HgIn4As4S (R3m)

HgIn4As4S was built from HgIn4As4Se (R3m; itself a constructed crystal) by replacing Se by S.

Structure relaxed by r2SCAN in the program VASP. Also run on that structure: the hybrid HSE06 (VASP). Relaxed separately: PBEsol (VASP) and the machine-learned potential MACE-MPA-0+D3(BJ).

Computing times, on virtual CPUs of a shared AMD EPYC server
Method | k-points | One run
r2SCAN (VASP) | 7×7×7 | 3.7 min on 6 CPUs
PBEsol (VASP) | 7×7×7 | 4.3 min on 2 CPUs
HSE06 (VASP) | 4×4×4 | 25 min on 16 CPUs
MACE-MPA-0+D3(BJ) | n/a | under 1 s on 1 CPU
One run is the wall time to compute the 10-atom cell from scratch, at fixed geometry with those k-points, plus any analysis of its bands, orbitals and charges, which differs between methods. Semilocal runs correct the energies, forces and stresses of HSE06 (VASP) for a coarse k-mesh, and a single run's time leaves them out.

Spin-orbit coupling is left out of the properties listed below, though the crystal holds Hg. The formation energy's elemental references include the S8 molecule. The HSE06 k-mesh is coarse, which can put its gap about 0.1 eV off.

The crystal is trigonal (R3m). Its primitive cell in POSCAR format:
HgIn4As4S
1.0
0 3.7294 2.1532
0 -3.7294 2.1532
17.5109 1.2431 -2.1532
As S In Hg
4 1 4 1
Direct
0.0472 0.0945 0.1417
0.2487 0.4974 0.746
0.4475 0.895 0.3425
0.8481 0.6962 0.5443
0.6459 0.2918 0.9377
0.1983 0.3965 0.5948
0.397 0.794 0.1909
0.5984 0.1969 0.7953
0.7977 0.5953 0.393
0.9983 0.9965 0.9948

Hg has 1 As at 2.57 and 3 S at 2.68 Å.

Property | r2SCAN | HSE06 | PBEsol | MACE-MPA-0+D3(BJ)
Band gap (eV) | 0.02 | 0.33 | 0.00 | n/a
Formation energy (eV/atom) | −0.368 | n/a | −0.202 | −0.194
Volume per atom (Å³) | 28.12 | n/a | 27.77 | 28.37
Bulk modulus (GPa) | n/a | n/a | n/a | 55

The r2SCAN gap is so narrow that the bands may be crossed or inverted.

At 0 K, MACE-MPA-0+D3(BJ) finds no imaginary vibration in a supercell of 40 atoms.